Relaxed point defects in Lu2GeO5 (C2/c)

Each is one defect in a periodic cell, named by the atoms that it adds and removes. Nearby atoms may have rearranged, and its site needn't be the most stable one. Unless it was free, the lattice is the bulk crystal's, which may come from another functional.

One O vacancy (Ge12Lu24O59, charge +2), loosely relaxed in r2SCAN:
95
Lattice="-5.4057 0 8.7449 -7.343 10.1011 0.0128 -7.343 -10.1011 0.0128" pbc="T T T"
Lu -8.075 -8.617 0.343
Lu -8.083 -1.689 0.315
Lu -8.048 4.941 0.329
O -3.387 -2.864 0.445
O -10.558 0.485 0.412
O -3.311 3.868 0.433
O -8.137 -3.998 0.883
O -8.187 9.386 0.858
O -8.095 2.697 0.977
O -6.844 -0.051 1.145
O -6.846 6.686 1.14
Lu -10.227 -4.243 1.445
Lu -2.936 -0.917 1.441
Lu -10.186 2.477 1.42
O -5.48 -4.595 1.485
O -12.8 -1.038 1.525
O -9.982 4.682 1.497
O -10.005 -2.034 1.567
O -2.648 1.311 1.581
Ge -11.105 -0.629 1.668
O -5.418 2.28 1.658
Ge -3.731 2.727 1.697
Ge -11.139 6.02 1.665
Ge -6.3 -0.624 2.718
O -14.708 1.402 2.723
Ge -6.277 6.075 2.693
O -7.418 -2.003 2.832
O -11.884 2.336 2.796
O -11.935 -4.443 2.865
Lu -7.159 -4.176 2.93
O -4.618 -1.064 2.867
Lu -14.541 -0.955 2.917
O -7.396 4.708 2.855
Lu -7.123 2.545 3.066
O -10.489 -6.74 3.237
O -10.539 -0.006 3.22
O -10.589 6.648 3.222
Ge -13.473 2.43 3.448
O -9.232 -4.039 3.491
O -9.207 2.73 3.516
O -9.245 9.417 3.485
O -14.135 -2.882 3.936
O -14.18 3.954 3.876
Lu -9.36 -1.745 4.046
O -6.779 0.525 3.958
Lu -9.421 -8.507 4.074
Lu -9.318 5.011 4.1
Lu -10.732 -4.993 4.708
Lu -10.635 1.755 4.688
Lu -10.756 8.449 4.694
O -5.945 -3.838 4.758
O -13.391 -0.54 4.76
O -5.942 2.856 4.981
O -10.874 -2.694 5.247
O -10.878 -9.467 5.268
O -12.954 2.072 5.253
O -10.867 4.051 5.273
O -9.511 0.013 5.535
O -9.503 6.767 5.526
O -9.624 -6.754 5.581
Lu -12.944 -2.496 5.759
Lu -5.592 0.827 5.805
Lu -12.931 4.369 5.826
O -8.144 -2.311 5.892
O -15.533 1.057 5.897
Ge -6.463 -2.732 6.028
O -5.344 -1.356 5.969
Ge -13.854 0.63 5.978
O -8.126 4.371 6.003
O -12.71 -4.707 6.056
Ge -13.783 -6.135 6.265
Ge -9.019 -6.109 7.106
Ge -16.311 -2.691 7.091
Ge -8.995 0.673 7.084
O -10.159 2.029 7.144
O -10.044 -4.643 7.163
O -14.636 -2.178 7.202
O -17.453 -1.331 7.208
O -7.309 1.134 7.241
O -14.646 4.316 7.23
Lu -9.847 -2.418 7.285
Lu -17.227 0.888 7.346
Lu -9.883 4.261 7.331
O -13.115 0.236 7.497
O -13.199 6.646 7.535
O -11.95 -2.6 7.836
O -11.977 3.944 7.83
O -11.954 -9.442 7.876
O -13.175 -6.63 7.892
Lu -12.01 -4.748 8.322
O -16.789 -3.858 8.319
O -9.467 -0.466 8.332
O -16.881 2.867 8.374
Lu -12.031 8.424 8.415
Lu -11.962 1.752 8.594

One Lu vacancy (Ge12Lu23O60, charge -3), loosely relaxed in r2SCAN:
95
Lattice="-5.4057 0 8.7449 -7.343 10.1011 0.0128 -7.343 -10.1011 0.0128" pbc="T T T"
Lu -7.983 -8.47 0.34
O -3.27 3.864 0.268
Lu -8.057 4.98 0.309
Lu -8.079 -1.753 0.351
O -10.619 0.467 0.419
O -3.27 -2.79 0.526
O -8.169 9.44 0.824
O -8.187 -4.017 0.925
O -8.106 2.672 0.882
O -6.889 -6.626 1.202
O -6.898 -0.014 1.212
O -6.988 6.741 1.196
O -2.649 1.358 1.317
Lu -2.873 -0.797 1.445
Lu -10.205 2.44 1.403
Lu -10.249 -4.357 1.499
O -9.999 4.695 1.501
O -5.487 -4.346 1.56
O -9.99 -2.061 1.588
O -12.795 -1.177 1.556
O -5.365 2.318 1.563
Ge -3.648 2.76 1.612
Ge -11.121 -0.682 1.654
Ge -11.119 6.088 1.702
O -14.499 1.233 2.504
Ge -6.299 -0.66 2.743
Ge -13.609 2.722 2.689
Ge -6.361 6.167 2.736
O -4.618 -1.102 2.83
O -11.881 2.414 2.838
O -7.372 4.691 2.834
O -10.427 -6.269 2.884
O -11.991 -4.174 2.888
O -7.402 -2.048 2.887
Lu -7.111 2.488 2.937
Lu -7.195 -4.302 2.968
Lu -14.557 -0.849 2.959
O -10.573 -0.031 3.211
O -10.685 6.524 3.343
O -9.237 9.009 3.348
O -9.193 2.693 3.481
O -9.227 -3.959 3.578
O -14.217 -2.867 4.045
O -6.769 0.524 3.957
O -14.075 3.833 3.969
Lu -9.368 -1.748 4.092
Lu -9.345 4.962 4.067
Lu -10.781 -4.994 4.64
Lu -10.729 1.757 4.67
Lu -10.745 8.481 4.692
O -6.07 -3.919 4.841
O -13.301 -0.506 4.795
O -5.896 2.893 4.769
O -10.859 4.011 5.248
O -10.898 -9.62 5.268
O -10.859 -2.676 5.344
O -9.522 0.066 5.507
O -9.632 6.663 5.649
O -9.851 -6.616 5.702
Lu -12.943 -2.458 5.833
Lu -5.519 0.869 5.785
Lu -12.948 4.204 5.813
O -12.686 -4.672 5.942
O -5.417 -1.359 5.935
O -12.617 2.017 5.938
O -8.116 4.395 5.885
Ge -13.76 -6.096 6.046
O -8.196 -2.306 5.976
Ge -6.508 -2.746 6.072
Ge -13.738 0.632 6.073
O -15.374 1.095 6.093
Ge -8.969 0.672 7.076
Lu -17.197 0.937 7.125
Ge -9.06 -6.064 7.151
Ge -16.365 -2.722 7.157
O -14.664 -2.308 7.249
O -7.275 1.05 7.185
O -10.074 2.073 7.173
O -14.675 4.398 7.217
O -17.431 -1.314 7.25
Lu -9.871 4.313 7.276
Lu -9.893 -2.461 7.4
O -10.028 -4.619 7.538
O -13.194 -6.7 7.593
O -13.042 -0.057 7.558
O -13.238 6.733 7.614
O -11.919 -9.425 7.857
O -11.977 -2.7 7.905
O -11.933 4.035 7.868
O -9.561 -0.456 8.299
O -16.857 -3.856 8.411
O -16.816 2.829 8.378
Lu -12.053 8.512 8.428
Lu -12.062 -4.956 8.47
Lu -11.958 1.718 8.456

One Lu vacancy (Ge12Lu23O60, charge -2, atomic moments summing to 0.8 μB), loosely relaxed in r2SCAN:
95
Lattice="-5.4057 0 8.7449 -7.343 10.1011 0.0128 -7.343 -10.1011 0.0128" pbc="T T T"
Lu -7.976 -8.469 0.348
O -3.259 3.874 0.253
Lu -8.059 4.98 0.301
Lu -8.08 -1.751 0.353
O -10.627 0.465 0.447
O -3.258 -2.783 0.519
O -8.163 9.442 0.827
O -8.185 -4.018 0.922
O -8.1 2.676 0.878
O -6.88 -6.63 1.193
O -6.899 -0.009 1.208
O -6.989 6.736 1.19
O -2.635 1.369 1.303
Lu -2.878 -0.789 1.442
Lu -10.192 2.446 1.43
Lu -10.25 -4.354 1.5
O -9.99 4.689 1.507
O -5.476 -4.347 1.559
O -9.992 -2.06 1.591
O -12.806 -1.167 1.565
O -5.355 2.309 1.551
Ge -3.645 2.77 1.591
Ge -11.129 -0.692 1.681
Ge -11.108 6.083 1.68
O -14.489 1.237 2.494
Ge -6.304 -0.663 2.733
Ge -13.603 2.729 2.69
Ge -6.361 6.17 2.735
O -4.616 -1.085 2.842
O -11.878 2.414 2.847
O -7.358 4.686 2.837
O -10.438 -6.274 2.882
O -11.991 -4.16 2.893
O -7.4 -2.05 2.884
Lu -7.102 2.492 2.921
Lu -7.191 -4.301 2.961
Lu -14.57 -0.839 2.97
O -10.579 -0.036 3.228
O -10.641 6.534 3.313
O -9.28 9.113 3.416
O -9.185 2.682 3.487
O -9.222 -3.962 3.578
O -14.238 -2.86 4.035
O -6.767 0.522 3.952
O -14.08 3.839 3.966
Lu -9.364 -1.751 4.091
Lu -9.328 4.94 4.059
Lu -10.779 -4.992 4.638
Lu -10.737 1.751 4.681
Lu -10.762 8.34 4.658
O -6.02 -3.895 4.819
O -13.33 -0.5 4.797
O -5.898 2.875 4.777
O -10.858 4.009 5.239
O -10.882 -9.657 5.329
O -10.856 -2.678 5.343
O -9.522 0.06 5.514
O -9.881 -6.639 5.718
O -9.64 6.637 5.66
Lu -12.946 -2.457 5.826
Lu -5.639 0.89 5.802
Lu -12.947 4.208 5.804
O -12.686 -4.672 5.941
O -5.392 -1.335 5.898
O -12.634 2.019 5.937
O -8.113 4.386 5.882
Ge -13.756 -6.093 6.045
O -8.176 -2.296 5.97
Ge -6.489 -2.734 6.052
Ge -13.758 0.638 6.076
O -15.402 1.101 6.101
Ge -9.061 -6.065 7.145
Ge -8.989 0.67 7.083
Ge -16.366 -2.721 7.158
O -14.67 -2.304 7.246
O -17.444 -1.311 7.232
O -7.288 1.04 7.191
O -10.075 2.079 7.168
O -14.678 4.403 7.204
Lu -17.127 0.946 7.262
Lu -9.875 4.322 7.27
Lu -9.891 -2.462 7.392
O -10.021 -4.618 7.538
O -13.181 -6.724 7.58
O -13.071 -0.05 7.562
O -13.213 6.735 7.587
O -11.911 -9.442 7.777
O -11.979 -2.696 7.899
O -11.936 4.035 7.86
O -9.561 -0.456 8.313
O -16.874 -3.842 8.415
Lu -11.957 1.716 8.441
O -16.801 2.84 8.398
Lu -12.05 8.481 8.446
Lu -12.059 -4.956 8.464

One Ge vacancy (Ge11Lu24O60, charge -4), loosely relaxed in r2SCAN:
95
Lattice="-5.4057 0 8.7449 -7.343 10.1011 0.0128 -7.343 -10.1011 0.0128" pbc="T T T"
Lu -8.061 4.948 0.323
Lu -8.047 -1.712 0.356
O -10.58 0.521 0.435
O -3.334 3.953 0.404
O -3.288 -2.814 0.497
Lu -7.866 -8.331 0.557
O -8.24 -3.877 0.747
O -8.126 9.328 0.837
O -8.133 2.705 0.93
O -6.842 6.639 1.107
O -6.845 0.02 1.233
O -7.424 -6.332 1.35
O -2.652 1.365 1.27
Lu -10.225 -4.217 1.383
Lu -2.823 -0.815 1.418
O -10.03 -2.028 1.456
O -12.764 -1.119 1.513
Lu -10.334 2.527 1.469
O -10.016 4.733 1.547
O -5.492 -4.4 1.556
O -5.403 2.356 1.589
Ge -3.692 2.737 1.626
Ge -11.097 -0.61 1.681
Ge -11.151 6.114 1.719
O -14.854 1.271 2.671
Ge -6.312 6.101 2.694
O -11.964 -4.455 2.798
O -7.394 -2.076 2.806
O -4.573 -1.052 2.832
Ge -6.283 -0.693 2.753
O -11.799 2.125 2.824
Lu -7.244 -4.788 2.891
Lu -14.488 -0.753 2.908
O -7.406 4.7 2.869
Lu -7.159 2.447 2.952
O -10.4 -6.714 3.156
O -10.483 -0.199 3.278
O -10.646 6.605 3.323
O -9.26 -4.062 3.432
O -9.19 9.158 3.393
O -9.183 2.701 3.551
O -14.048 -2.819 3.929
O -6.746 0.482 3.99
Lu -8.752 -7.911 4.094
Lu -9.262 -1.843 4.065
Lu -9.381 4.946 4.083
O -14.609 3.706 4.358
Lu -10.813 -4.975 4.618
Lu -10.817 1.703 4.559
O -6.012 -4.011 4.733
Lu -10.691 8.533 4.672
O -5.932 2.864 4.764
O -13.294 -0.498 4.856
O -10.784 -9.437 5.273
O -10.824 -2.769 5.261
O -10.898 4.027 5.276
O -9.517 6.748 5.52
O -9.571 -0.012 5.588
O -9.78 -6.604 5.686
Lu -12.907 -2.481 5.799
Lu -5.51 0.894 5.838
Lu -13.054 4.133 5.77
O -12.732 -4.676 5.863
O -8.121 -2.398 5.918
O -5.361 -1.37 5.866
O -8.131 4.385 5.949
Ge -13.769 -6.119 6.043
Ge -6.416 -2.815 5.959
O -15.409 1.159 5.971
O -12.589 1.987 6.038
Ge -13.746 0.645 6.105
Ge -16.314 -2.707 7.073
Ge -8.948 0.678 7.097
Ge -9.086 -6.018 7.192
O -14.631 -2.259 7.181
O -17.411 -1.31 7.18
O -7.254 1.079 7.186
Lu -9.855 -2.436 7.343
Lu -17.209 0.91 7.279
Lu -9.922 4.253 7.3
O -14.704 4.393 7.287
O -10.036 2.065 7.352
O -13.051 -6.76 7.516
O -10.104 -4.605 7.453
O -13.182 6.698 7.534
O -13.25 0.057 7.681
O -11.935 -2.587 7.829
O -11.894 -9.43 7.908
O -11.973 4.004 7.873
O -16.866 -3.843 8.294
O -9.47 -0.497 8.314
O -16.929 2.87 8.374
Lu -12.031 8.457 8.415
Lu -12.126 -4.975 8.527
Lu -12.008 1.756 8.483

One Ge vacancy (Ge11Lu24O60, charge -3, atomic moments summing to 0.9 μB), loosely relaxed in r2SCAN:
95
Lattice="-5.4057 0 8.7449 -7.343 10.1011 0.0128 -7.343 -10.1011 0.0128" pbc="T T T"
Lu -8.057 4.941 0.325
Lu -7.965 -8.438 0.446
Lu -8.028 -1.754 0.357
O -10.591 0.532 0.414
O -3.346 3.938 0.416
O -3.335 -2.828 0.493
O -8.196 -4.009 0.83
O -8.13 9.37 0.802
O -8.131 2.689 0.952
O -6.854 6.646 1.11
O -6.808 -0.052 1.186
O -2.696 1.335 1.285
Lu -10.251 -4.236 1.403
O -10.007 -2.042 1.424
Lu -2.834 -0.843 1.425
O -7.578 -6.379 1.472
O -12.751 -1.121 1.497
Lu -10.339 2.523 1.479
O -10.003 4.726 1.549
O -5.484 -4.495 1.567
Ge -11.077 -0.622 1.647
O -5.425 2.336 1.604
Ge -3.717 2.724 1.638
Ge -11.149 6.09 1.723
O -14.828 1.35 2.572
Ge -6.274 -0.707 2.736
Ge -6.318 6.123 2.699
O -11.97 -4.44 2.815
O -7.378 -2.106 2.81
O -4.565 -1.058 2.843
O -11.811 2.172 2.844
Lu -14.457 -0.692 2.892
O -7.399 4.718 2.901
Lu -7.253 -4.657 2.972
Lu -7.167 2.479 2.984
O -10.427 -6.707 3.16
O -10.476 -0.181 3.241
O -10.631 6.623 3.309
O -9.158 9.245 3.396
O -9.281 -4.023 3.457
O -9.189 2.713 3.563
O -14.038 -2.774 3.917
O -6.761 0.474 3.957
Lu -8.768 -7.914 4.052
Lu -9.269 -1.806 4.073
Lu -9.379 4.95 4.097
O -14.623 3.743 4.324
Lu -10.81 -4.972 4.636
Lu -10.821 1.715 4.563
O -6.005 -3.998 4.743
Lu -10.654 8.546 4.669
O -13.294 -0.475 4.837
O -5.939 2.857 4.835
O -10.774 -9.427 5.248
O -10.835 -2.734 5.269
O -10.903 4.037 5.285
O -9.491 6.765 5.509
O -9.565 -0.002 5.578
O -9.77 -6.632 5.669
Lu -12.916 -2.468 5.788
Lu -5.505 0.853 5.785
Lu -13.056 4.122 5.754
O -12.72 -4.682 5.9
O -8.106 -2.371 5.91
O -5.332 -1.383 5.851
Ge -6.406 -2.805 5.97
O -15.408 1.172 5.955
O -8.133 4.392 5.972
Ge -13.778 -6.115 6.104
Ge -13.749 0.642 6.109
O -12.596 1.984 6.056
Ge -16.308 -2.719 7.078
Ge -8.949 0.687 7.086
Ge -9.062 -6.039 7.166
O -14.611 -2.323 7.21
O -17.391 -1.307 7.177
O -7.249 1.101 7.171
Lu -9.835 -2.424 7.319
Lu -17.213 0.92 7.263
Lu -9.93 4.245 7.307
O -14.688 4.375 7.285
O -10.066 -4.601 7.379
O -10.046 2.056 7.364
O -13.104 -6.675 7.642
O -13.201 6.71 7.551
O -13.232 -0.003 7.658
O -11.914 -9.441 7.86
O -11.923 -2.678 7.861
O -11.979 3.995 7.878
O -16.872 -3.848 8.301
O -9.432 -0.506 8.299
O -16.951 2.89 8.373
Lu -12.016 8.443 8.408
Lu -12.035 -4.901 8.466
Lu -12.023 1.74 8.492

One interstitial O atom (Ge12Lu24O61, charge -2), loosely relaxed in r2SCAN:
97
Lattice="-5.4057 0 8.7449 -7.343 10.1011 0.0128 -7.343 -10.1011 0.0128" pbc="T T T"
Lu -8.014 -8.513 0.301
O -3.279 3.908 0.349
Lu -8.066 4.986 0.304
Lu -8.077 -1.766 0.383
O -3.298 -2.816 0.463
O -10.488 0.522 0.515
O -8.132 2.725 0.882
O -8.119 -4.073 0.987
O -8.191 9.459 0.953
O -6.848 -6.789 1.15
O -6.864 0.007 1.185
O -6.931 6.686 1.24
Lu -10.227 -4.273 1.447
Lu -2.939 -0.804 1.394
O -2.672 1.371 1.378
Lu -10.23 2.468 1.406
O -5.443 2.334 1.536
O -10.005 4.698 1.512
O -5.427 -4.421 1.627
Ge -11.194 -0.729 1.563
Ge -3.746 2.761 1.581
O -9.994 -2.069 1.659
Ge -11.074 6.108 1.705
O -12.92 -0.986 1.838
Ge -6.291 -0.642 2.72
Ge -13.65 2.722 2.727
O -7.419 -2.015 2.85
O -4.619 -1.117 2.816
O -11.953 2.34 2.82
Ge -6.343 6.097 2.787
O -11.979 -4.372 2.876
O -14.775 1.357 2.906
Lu -7.155 2.47 2.949
O -7.393 4.664 2.904
Lu -7.179 -4.215 3.018
O -10.484 -6.686 3.123
Lu -14.628 -0.857 3.107
O -10.623 -0.062 3.177
O -10.403 6.694 3.238
O -9.374 9.573 3.391
O -9.238 2.67 3.464
O -9.244 -3.989 3.55
Lu -9.413 -1.707 4.04
O -6.746 0.506 3.971
O -14.135 3.883 3.958
Lu -9.363 -8.373 4.123
O -14.237 -2.894 4.056
Lu -9.352 4.932 4.112
Lu -10.779 1.701 4.626
Lu -10.785 -4.916 4.685
Lu -10.658 8.417 4.675
O -5.932 2.853 4.794
O -5.965 -3.883 4.859
O -13.422 -0.517 4.914
O -10.896 3.96 5.195
O -10.854 -9.305 5.294
O -10.892 -2.669 5.316
O -9.586 -6.556 5.466
O -9.542 0.081 5.504
Lu -5.537 0.863 5.818
Lu -12.936 4.206 5.803
O -12.704 -4.69 5.938
Lu -13.006 -2.485 5.91
O -8.122 -2.262 5.909
O -5.241 -1.359 5.909
O -8.133 4.356 5.879
O -9.884 6.506 5.88
O -15.442 1.427 5.976
O -12.652 1.995 5.957
Ge -13.779 -6.11 6.052
Ge -6.427 -2.691 6.072
O -16.424 -1.14 6.054
Ge -13.867 0.688 6.111
Ge -9.014 -6.138 7.074
Ge -9.001 0.703 7.068
Ge -16.383 -2.571 7.203
O -7.284 1.035 7.202
O -10.077 2.102 7.244
O -14.662 4.414 7.216
O -10.078 -4.709 7.32
Lu -9.858 -2.493 7.326
Lu -17.107 0.602 7.327
Lu -9.888 4.439 7.267
O -14.593 -2.567 7.4
O -13.196 -6.719 7.597
O -13.312 0.031 7.652
O -13.298 6.819 7.673
O -11.955 4.074 7.839
O -11.91 -9.51 7.882
O -11.921 -2.692 7.938
O -9.531 -0.485 8.262
O -16.826 2.754 8.264
O -16.761 -3.881 8.419
O -17.27 -1.396 8.356
Lu -12.025 1.76 8.425
Lu -12.032 -4.991 8.496
Lu -12.071 8.465 8.62

One interstitial O atom (Ge12Lu24O61, charge -1, atomic moments summing to 0.9 μB), loosely relaxed in r2SCAN:
97
Lattice="-5.4057 0 8.7449 -7.343 10.1011 0.0128 -7.343 -10.1011 0.0128" pbc="T T T"
Lu -8.029 -8.475 0.316
Lu -8.066 4.986 0.316
Lu -8.07 -1.769 0.365
O -3.257 3.867 0.369
O -3.276 -2.815 0.471
O -10.592 0.507 0.528
O -8.146 2.709 0.892
O -8.188 9.481 0.949
O -8.125 -4.056 0.97
O -6.836 -6.77 1.164
O -6.857 -0.016 1.172
O -6.948 6.714 1.227
Lu -2.921 -0.82 1.432
Lu -10.238 2.484 1.414
Lu -10.222 -4.281 1.453
O -2.659 1.361 1.523
O -5.451 2.324 1.54
O -10.013 4.694 1.515
O -5.433 -4.409 1.606
O -10.007 -2.051 1.616
Ge -3.757 2.752 1.621
O -12.862 -1.054 1.699
Ge -11.153 -0.682 1.699
Ge -11.08 6.105 1.697
Ge -6.292 -0.641 2.717
Ge -13.637 2.723 2.734
O -4.613 -1.1 2.847
O -11.945 2.309 2.846
Ge -6.341 6.11 2.764
O -11.978 -4.359 2.861
O -7.407 -2.023 2.853
O -14.759 1.35 2.89
O -7.398 4.679 2.881
Lu -7.17 -4.228 3
Lu -14.575 -0.856 3.048
Lu -7.161 2.48 2.957
O -10.512 -6.663 3.152
O -10.442 6.683 3.244
O -10.613 -0.072 3.276
O -9.236 -3.988 3.543
O -9.243 2.674 3.475
O -9.31 9.483 3.47
O -14.204 -2.87 4.035
O -6.757 0.504 3.966
O -14.12 3.881 3.967
Lu -9.37 -8.376 4.107
Lu -9.365 -1.731 4.084
Lu -9.353 4.935 4.107
Lu -10.783 -4.921 4.68
Lu -10.758 1.726 4.684
Lu -10.715 8.387 4.676
O -5.944 -3.868 4.838
O -5.95 2.857 4.802
O -13.432 -0.505 4.9
O -10.885 3.966 5.223
O -10.864 -9.322 5.282
O -10.868 -2.672 5.318
O -9.59 -6.564 5.476
O -9.532 0.064 5.537
Lu -5.554 0.877 5.817
Lu -12.934 4.22 5.817
O -9.847 6.523 5.805
O -12.696 -4.684 5.926
Lu -12.967 -2.478 5.878
O -8.123 -2.271 5.923
O -8.135 4.382 5.888
O -5.266 -1.352 5.953
O -15.456 1.415 5.959
O -12.657 2.007 5.975
Ge -13.78 -6.094 6.054
Ge -6.434 -2.707 6.065
O -16.421 -1.097 6.089
Ge -13.87 0.7 6.101
Ge -9.009 -6.118 7.074
Ge -16.341 -2.693 7.149
Ge -8.993 0.69 7.093
O -7.289 1.064 7.226
O -10.09 2.08 7.235
O -14.657 4.414 7.22
O -10.072 -4.694 7.325
Lu -9.854 -2.484 7.349
Lu -17.153 0.711 7.332
Lu -9.88 4.364 7.289
O -14.582 -2.577 7.351
O -13.203 -6.696 7.603
O -13.354 0.037 7.652
O -13.303 6.786 7.656
O -11.928 -9.461 7.886
O -11.92 -2.679 7.923
O -11.95 4.064 7.859
O -17.382 -1.425 7.976
O -9.5 -0.48 8.31
O -16.82 2.778 8.274
O -16.758 -3.913 8.407
Lu -12.045 1.751 8.434
Lu -12.033 -4.981 8.485
Lu -12.126 8.468 8.55

One interstitial Lu atom (Ge12Lu25O60, charge +3), loosely relaxed in r2SCAN:
97
Lattice="-5.4057 0 8.7449 -7.343 10.1011 0.0128 -7.343 -10.1011 0.0128" pbc="T T T"
Lu -8.564 -8.139 0.175
Lu -8 -1.761 0.265
O -3.249 -2.938 0.406
O -10.874 0.592 0.447
O -3.032 3.622 0.383
Lu -8.025 4.959 0.369
O -8.087 -4.039 0.912
Lu -12.975 1.337 0.938
O -8.105 2.669 0.948
O -8.092 9.528 0.874
O -6.792 -0.033 1.086
O -6.804 6.747 1.175
O -6.916 -6.94 1.251
Lu -10.142 -4.349 1.433
O -10.01 -2.114 1.402
Lu -2.839 -0.97 1.398
O -12.817 -0.835 1.544
Lu -10.099 2.497 1.506
O -9.978 4.646 1.538
O -5.434 -4.549 1.561
Ge -11.034 -0.727 1.634
O -5.468 2.394 1.558
O -2.741 1.254 1.668
Ge -3.782 2.715 1.737
Ge -11.092 6.026 1.662
Ge -6.265 -0.629 2.651
Ge -6.236 6.055 2.707
O -11.896 -4.503 2.815
O -7.438 -1.966 2.78
O -4.609 -1.16 2.771
O -12.054 2.36 2.801
O -7.395 4.705 2.802
Lu -7.125 -4.108 2.962
Lu -14.542 -0.972 3.024
O -14.633 1.281 2.998
Lu -7.142 2.505 3.011
Ge -13.773 2.843 2.992
O -10.413 0.014 3.095
O -10.401 -6.722 3.208
O -10.5 6.665 3.189
O -9.208 -4.018 3.483
O -9.243 2.704 3.519
O -9.258 9.328 3.47
O -6.711 0.507 3.916
Lu -9.373 -8.598 3.978
O -14.072 -2.904 3.964
O -6.942 -6.06 4.093
Lu -9.33 -1.739 4.076
Lu -9.337 4.999 4.092
Lu -10.822 8.359 4.632
Lu -10.682 -5.023 4.711
O -13.167 -0.536 4.749
Lu -10.787 1.755 4.684
O -5.82 -3.763 4.764
O -5.914 2.869 4.822
O -10.878 -9.569 5.183
O -10.808 -2.73 5.264
O -10.856 4.031 5.289
O -9.627 0.006 5.475
O -9.591 6.76 5.567
O -9.681 -6.969 5.682
O -12.769 2.11 5.74
O -12.639 -4.682 5.847
Lu -12.88 -2.495 5.792
O -15.442 0.894 5.756
Lu -5.583 0.881 5.77
O -8.116 -2.292 5.875
Ge -13.726 0.627 5.946
Lu -12.912 4.34 5.912
O -8.137 4.42 5.878
Ge -13.775 -6.025 6.005
Ge -6.436 -2.716 6.038
O -5.334 -1.317 6.092
Ge -9.045 0.596 7.013
Lu -17.115 0.817 7.04
Ge -16.321 -2.759 7.128
O -7.374 1.139 7.072
Ge -9.046 -6.218 7.157
O -10.057 -4.755 7.17
O -14.625 -2.316 7.196
O -10.155 1.98 7.18
Lu -9.814 -2.541 7.299
O -14.678 4.199 7.325
Lu -9.832 4.177 7.303
O -17.42 -1.356 7.368
O -13.228 0.073 7.543
O -13.294 -6.546 7.62
O -13.251 6.621 7.558
O -11.927 -9.201 7.845
O -11.894 -2.735 7.86
O -11.916 4.015 7.894
O -16.728 -3.995 8.33
O -9.382 -0.564 8.276
Lu -11.999 -4.945 8.432
Lu -12.102 8.394 8.422
Lu -12.04 1.737 8.456
O -17.007 2.788 8.454

One interstitial Ge atom (Ge13Lu24O60, charge +4), loosely relaxed in r2SCAN:
97
Lattice="-5.4057 0 8.7449 -7.343 10.1011 0.0128 -7.343 -10.1011 0.0128" pbc="T T T"
Lu -8.033 -1.856 0.285
O -2.993 3.519 0.287
Lu -8.208 -8.398 0.352
O -3.37 -2.842 0.401
O -10.669 0.638 0.391
Lu -7.923 4.987 0.36
O -8.174 2.688 0.842
O -7.988 -4.073 0.955
Ge -12.057 -2.845 1.044
O -8.22 9.54 0.984
O -6.887 -0.043 1.106
O -6.95 -6.792 1.182
O -6.466 6.712 1.182
O -10.281 -2.118 1.386
Lu -10.242 2.611 1.437
Lu -2.956 -0.928 1.486
O -5.485 2.351 1.478
Lu -9.831 -4.78 1.572
Ge -3.79 2.644 1.631
O -9.871 4.759 1.568
O -5.325 -4.558 1.658
O -12.678 -1.144 1.73
Ge -11.013 -0.453 1.692
Ge -11.016 6.104 1.686
O -2.723 1.252 1.79
O -11.796 -3.984 2.553
O -7.486 -2.029 2.745
Ge -6.359 -0.653 2.665
Ge -13.656 2.71 2.743
O -4.697 -1.162 2.842
O -11.984 2.164 2.809
O -7.327 4.686 2.755
Lu -7.234 2.404 2.886
O -10.504 -6.503 3.032
Lu -14.598 -0.821 3.016
O -14.809 1.372 2.956
Lu -6.981 -4.171 3.053
Ge -13.536 -4.112 3.084
O -10.248 0.041 3.157
O -10.423 6.76 3.211
O -9.095 -4.078 3.535
O -9.267 2.754 3.481
O -9.306 9.399 3.573
O -14.296 -2.79 3.937
O -6.834 0.452 3.942
O -14.018 3.921 3.963
Lu -9.403 -8.534 4.101
Lu -9.289 -1.743 4.112
Lu -9.344 4.982 4.065
Lu -10.602 -4.916 4.75
Lu -10.762 1.726 4.685
O -6.079 2.795 4.716
Lu -10.878 8.425 4.652
O -13.277 -0.467 4.766
O -12.858 -4.65 4.946
O -5.831 -3.808 4.909
O -10.873 -2.687 5.215
O -10.81 3.98 5.268
O -10.899 -9.513 5.356
O -9.583 -6.787 5.57
O -9.612 -0.049 5.58
O -9.836 6.748 5.744
Ge -13.763 -5.984 5.824
Lu -12.947 -2.41 5.752
Lu -5.657 0.912 5.777
Lu -12.878 4.224 5.832
O -8.159 -2.341 5.917
O -8.104 4.611 5.894
Ge -13.839 0.619 6.047
O -15.555 0.951 5.967
O -12.733 2.02 5.991
O -5.396 -1.313 6.075
Ge -6.485 -2.753 6.152
O -10.091 -4.649 7.038
Ge -8.952 -6.033 7.057
Ge -9.011 0.632 7.088
Ge -16.344 -2.874 7.196
O -14.672 -2.457 7.205
O -7.337 1.138 7.211
O -10.154 1.991 7.155
O -14.604 4.443 7.236
O -13.018 -6.412 7.345
Lu -9.908 -2.413 7.298
Lu -9.808 4.103 7.286
Lu -17.292 1.109 7.363
O -13.224 -0.127 7.525
O -11.985 -2.835 7.783
O -13.374 6.848 7.789
O -12.015 -9.328 7.907
O -11.866 4.08 7.858
O -17.474 -1.74 8.052
Lu -12.31 8.707 8.339
O -9.474 -0.471 8.37
Lu -12.101 1.687 8.386
O -16.938 3.051 8.37
Lu -11.843 -5.054 8.562
O -16.665 -4.076 8.585
